Relaxed crystal structures

Cu4ZrO4 (R-3m), relaxed in r2SCAN:
{"group": "R-3m", "cell": {"a": 3.593, "c": 28.288}, "sites": [["Cu", "6c", 0, 0, 0.1477], ["Cu", "6c", 0, 0, 0.24], ["Zr", "3a", 0, 0, 0], ["O", "6c", 0, 0, 0.0826], ["O", "6c", 0, 0, 0.3088]]}

Cu4ZrO4 (P2/c), relaxed in r2SCAN:
{"group": "P2/c", "cell": {"a": 6.316, "b": 7.475, "c": 5.522, "beta": 107.04}, "sites": [["Zr", "2e", 0, 0.1092, 0.25], ["O", "4g", 0.1962, 0.9348, 0.1188], ["O", "4g", 0.2008, 0.3324, 0.195], ["Cu", "2f", 0.5, 0.9365, 0.25], ["Cu", "2f", 0.5, 0.3025, 0.25], ["Cu", "4g", 0.2051, 0.51, 0.4354]]}

Cu4ZrO4 (P-1), relaxed in r2SCAN:
{"group": "P-1", "cell": {"a": 4.049, "b": 4.071, "c": 57.076, "alpha": 85.92, "beta": 90.68, "gamma": 89.03}, "sites": [["Zr", "2i", 0.2543, 0.9765, 0.0232], ["O", "2i", 0.7527, 0.9854, 0.0145], ["O", "2i", 0.2559, 0.4679, 0.0318], ["Zr", "2i", 0.2627, 0.4302, 0.0694], ["O", "2i", 0.261, 0.9389, 0.0608], ["O", "2i", 0.7643, 0.4217, 0.0782], ["Zr", "2i", 0.7709, 0.3854, 0.1159], ["O", "2i", 0.2694, 0.3931, 0.1071], ["O", "2i", 0.7703, 0.8755, 0.1252], ["Zr", "2i", 0.7963, 0.8437, 0.1626], ["O", "2i", 0.7945, 0.342, 0.153], ["O", "2i", 0.2832, 0.7555, 0.1697], ["Cu", "2i", 0.4104, 0.3697, 0.1887], ["O", "2i", 0.7284, 0.0299, 0.1983], ["Cu", "2i", 0.9653, 0.2607, 0.2192], ["Cu", "2i", 0.4835, 0.7836, 0.2203], ["O", "2i", 0.2056, 0.5159, 0.2387], ["Cu", "2i", 0.4554, 0.2426, 0.2591], ["Cu", "2i", 0.9539, 0.744, 0.2588], ["O", "2i", 0.7081, 0.9709, 0.2794], ["Cu", "2i", 0.9615, 0.2009, 0.2993], ["Cu", "2i", 0.4618, 0.7013, 0.2992], ["O", "2i", 0.2152, 0.4314, 0.3191], ["Cu", "2i", 0.4691, 0.1612, 0.3394], ["Cu", "2i", 0.969, 0.6613, 0.3394], ["O", "2i", 0.723, 0.891, 0.3597], ["Cu", "2i", 0.9768, 0.121, 0.3795], ["Cu", "2i", 0.4768, 0.621, 0.3795], ["O", "2i", 0.2307, 0.351, 0.3994], ["Cu", "2i", 0.4845, 0.0807, 0.4197], ["Cu", "2i", 0.9845, 0.5807, 0.4197], ["O", "2i", 0.7384, 0.8105, 0.44], ["Cu", "2i", 0.9923, 0.0404, 0.4598], ["Cu", "2i", 0.4923, 0.5404, 0.4598], ["O", "2i", 0.2462, 0.2703, 0.4797], ["Cu", "1f", 0.5, 0, 0.5], ["Cu", "1g", 0, 0.5, 0.5]]}

Cu4ZrO4 (P-1), relaxed in r2SCAN:
{"group": "P-1", "cell": {"a": 3.442, "b": 5.328, "c": 43.514, "alpha": 94.33, "beta": 88.12, "gamma": 90.03}, "sites": [["Zr", "2i", 0.2438, 0.2507, 0.0152], ["O", "2i", 0.7414, 0.0473, 0.0207], ["O", "2i", 0.7405, 0.5355, 0.023], ["Zr", "2i", 0.7195, 0.6432, 0.0722], ["O", "2i", 0.2217, 0.8462, 0.0665], ["O", "2i", 0.224, 0.3595, 0.0644], ["Zr", "2i", 0.2059, 0.1442, 0.1024], ["O", "2i", 0.7038, 0.9399, 0.1081], ["O", "2i", 0.7074, 0.4296, 0.1107], ["Zr", "2i", 0.7027, 0.5181, 0.1602], ["O", "2i", 0.197, 0.7244, 0.1555], ["O", "2i", 0.1818, 0.2476, 0.1508], ["Cu", "2i", 0.361, 0.0206, 0.1783], ["O", "2i", 0.6378, 0.7987, 0.2025], ["O", "2i", 0.6134, 0.3063, 0.2005], ["Cu", "2i", 0.8661, 0.0737, 0.2276], ["Cu", "2i", 0.3662, 0.5727, 0.228], ["O", "2i", 0.1077, 0.8433, 0.2544], ["O", "2i", 0.0956, 0.342, 0.254], ["Cu", "2i", 0.3424, 0.1115, 0.2805], ["Cu", "2i", 0.8391, 0.6114, 0.2804], ["O", "2i", 0.5833, 0.879, 0.3066], ["O", "2i", 0.5776, 0.3792, 0.3065], ["Cu", "2i", 0.8461, 0.1457, 0.3317], ["Cu", "2i", 0.2939, 0.6457, 0.3317], ["O", "2i", 0.0601, 0.9126, 0.3583], ["O", "2i", 0.0575, 0.4125, 0.3582], ["Cu", "2i", 0.5492, 0.9276, 0.3828], ["Cu", "2i", 0.5481, 0.4277, 0.3828], ["Cu", "2i", 0.0382, 0.1961, 0.4126], ["Cu", "2i", 0.0345, 0.6961, 0.4127], ["Cu", "2i", 0.5244, 0.9637, 0.4412], ["Cu", "2i", 0.5244, 0.4637, 0.4412], ["Cu", "2i", 0.0119, 0.232, 0.4708], ["Cu", "2i", 0.0123, 0.732, 0.4708], ["Cu", "1f", 0.5, 0, 0.5], ["Cu", "1h", 0.5, 0.5, 0.5]]}

Cu4ZrO4 (P1), relaxed in r2SCAN:
{"group": "P1", "cell": {"a": 3.443, "b": 5.327, "c": 43.556, "alpha": 94.49, "beta": 88.2, "gamma": 90.07}, "sites": [["Zr", "1a", 0.2438, 0.2507, 0.0152], ["O", "1a", 0.7413, 0.0473, 0.0207], ["O", "1a", 0.7406, 0.5354, 0.023], ["Zr", "1a", 0.7204, 0.6438, 0.0722], ["O", "1a", 0.2226, 0.8467, 0.0664], ["O", "1a", 0.2249, 0.36, 0.0643], ["Zr", "1a", 0.2076, 0.1455, 0.1023], ["O", "1a", 0.7055, 0.9412, 0.108], ["O", "1a", 0.7092, 0.4307, 0.1107], ["Zr", "1a", 0.7045, 0.5197, 0.1602], ["O", "1a", 0.1998, 0.7256, 0.1554], ["O", "1a", 0.1843, 0.2493, 0.1507], ["Cu", "1a", 0.3624, 0.0226, 0.1781], ["O", "1a", 0.642, 0.803, 0.2023], ["O", "1a", 0.6169, 0.3077, 0.2004], ["Cu", "1a", 0.8721, 0.0769, 0.2278], ["Cu", "1a", 0.375, 0.5764, 0.228], ["O", "1a", 0.1157, 0.8468, 0.2541], ["O", "1a", 0.1033, 0.3458, 0.2537], ["Cu", "1a", 0.3494, 0.1158, 0.28], ["Cu", "1a", 0.8494, 0.6155, 0.2799], ["O", "1a", 0.5934, 0.8844, 0.3063], ["O", "1a", 0.5856, 0.3847, 0.3062], ["Cu", "1a", 0.8288, 0.1531, 0.3326], ["Cu", "1a", 0.3292, 0.6531, 0.3326], ["O", "1a", 0.0708, 0.9209, 0.3586], ["O", "1a", 0.0663, 0.4209, 0.3586], ["Cu", "1a", 0.3088, 0.1885, 0.3846], ["Cu", "1a", 0.8078, 0.6885, 0.3846], ["O", "1a", 0.5493, 0.9561, 0.4109], ["O", "1a", 0.5465, 0.4561, 0.411], ["Cu", "1a", 0.7893, 0.2235, 0.4372], ["Cu", "1a", 0.2858, 0.7235, 0.4373], ["O", "1a", 0.0279, 0.9906, 0.4633], ["O", "1a", 0.0264, 0.4905, 0.4634], ["Cu", "1a", 0.2932, 0.257, 0.4885], ["Cu", "1a", 0.7409, 0.7569, 0.4885], ["O", "1a", 0.5063, 0.0241, 0.515], ["O", "1a", 0.5057, 0.524, 0.5151], ["Cu", "1a", 0.9965, 0.0398, 0.5395], ["Cu", "1a", 0.9962, 0.5398, 0.5395], ["Cu", "1a", 0.4865, 0.3088, 0.5692], ["Cu", "1a", 0.4827, 0.8092, 0.5693], ["Cu", "1a", 0.9734, 0.0776, 0.5979], ["Cu", "1a", 0.9733, 0.577, 0.5979], ["Cu", "1a", 0.4614, 0.3462, 0.6274], ["Cu", "1a", 0.4619, 0.8462, 0.6274], ["Cu", "1a", 0.95, 0.1148, 0.6566], ["Cu", "1a", 0.95, 0.6149, 0.6567], ["Cu", "1a", 0.4383, 0.3835, 0.6857], ["Cu", "1a", 0.4385, 0.8833, 0.6857], ["Cu", "1a", 0.9267, 0.1523, 0.7153], ["Cu", "1a", 0.9264, 0.6527, 0.7156], ["Cu", "1a", 0.417, 0.4218, 0.7438], ["Cu", "1a", 0.4152, 0.9194, 0.7438], ["Cu", "1a", 0.9035, 0.1905, 0.7734], ["Cu", "1a", 0.9079, 0.6892, 0.7743], ["O", "1a", 0.379, 0.2122, 0.7981], ["O", "1a", 0.3818, 0.7036, 0.801], ["Cu", "1a", 0.6067, 0.9836, 0.8232], ["Zr", "1a", 0.3094, 0.4841, 0.8394], ["O", "1a", 0.8064, 0.2727, 0.8445], ["O", "1a", 0.8073, 0.7518, 0.8491], ["Zr", "1a", 0.7918, 0.8545, 0.8979], ["O", "1a", 0.2939, 0.0589, 0.892], ["O", "1a", 0.2897, 0.5704, 0.8894], ["Zr", "1a", 0.2786, 0.3565, 0.9277], ["O", "1a", 0.7765, 0.153, 0.9335], ["O", "1a", 0.7744, 0.6396, 0.9357], ["Zr", "1a", 0.7554, 0.7486, 0.9849], ["O", "1a", 0.2579, 0.9519, 0.9793], ["O", "1a", 0.2586, 0.4637, 0.977]]}

Cu4ZrO4 (P-1), relaxed in r2SCAN:
{"group": "P-1", "cell": {"a": 3.375, "b": 5.4, "c": 21.918, "alpha": 94.71, "beta": 86.41, "gamma": 90.17}, "sites": [["Zr", "2i", 0.2375, 0.2515, 0.0289], ["O", "2i", 0.7321, 0.0448, 0.0422], ["O", "2i", 0.7336, 0.532, 0.0468], ["Zr", "2i", 0.7042, 0.6156, 0.1463], ["O", "2i", 0.2038, 0.824, 0.136], ["O", "2i", 0.1957, 0.3482, 0.1267], ["Cu", "2i", 0.3618, 0.1199, 0.181], ["O", "2i", 0.6239, 0.8984, 0.2302], ["O", "2i", 0.5984, 0.4078, 0.2266], ["Cu", "2i", 0.8642, 0.1748, 0.2794], ["Cu", "2i", 0.3133, 0.675, 0.2793], ["O", "2i", 0.072, 0.9437, 0.3321], ["O", "2i", 0.0639, 0.4439, 0.3311], ["Cu", "2i", 0.5494, 0.961, 0.3826], ["Cu", "2i", 0.5458, 0.4608, 0.3825], ["Cu", "2i", 0.0249, 0.2309, 0.4422], ["Cu", "2i", 0.022, 0.7306, 0.4421], ["Cu", "1f", 0.5, 0, 0.5], ["Cu", "1h", 0.5, 0.5, 0.5]]}

Cu4ZrO4 (P21/c), relaxed in r2SCAN:
{"group": "P2_1/c", "cell": {"a": 26.129, "b": 5.858, "c": 6.111, "beta": 92.11}, "sites": [["Cu", "4e", 0, 0.2471, 0.25], ["Cu", "4e", 0.0815, 0.5006, 0.0119], ["Cu", "4e", 0.0817, 0.5006, 0.5128], ["Cu", "4e", 0.1639, 0.7453, 0.2779], ["Cu", "4e", 0.1644, 0.2418, 0.2775], ["Cu", "4e", 0.2394, 0.5001, 0.015], ["Cu", "4e", 0.2443, 0.4993, 0.5469], ["Cu", "4e", 0.3088, 0.6968, 0.268], ["Zr", "4e", 0.3616, 0.1457, 0.3961], ["Zr", "4e", 0.4536, 0.6373, 0.6299], ["O", "4e", 0.0425, 0.0029, 0.7565], ["O", "4e", 0.1209, 0.5055, 0.7689], ["O", "4e", 0.206, 0.0063, 0.7824], ["O", "4e", 0.2883, 0.5028, 0.7946], ["O", "4e", 0.3348, 0.083, 0.7068], ["O", "4e", 0.3975, 0.1098, 0.0849], ["O", "4e", 0.4159, 0.62, 0.9356], ["O", "4e", 0.4904, 0.615, 0.321]]}
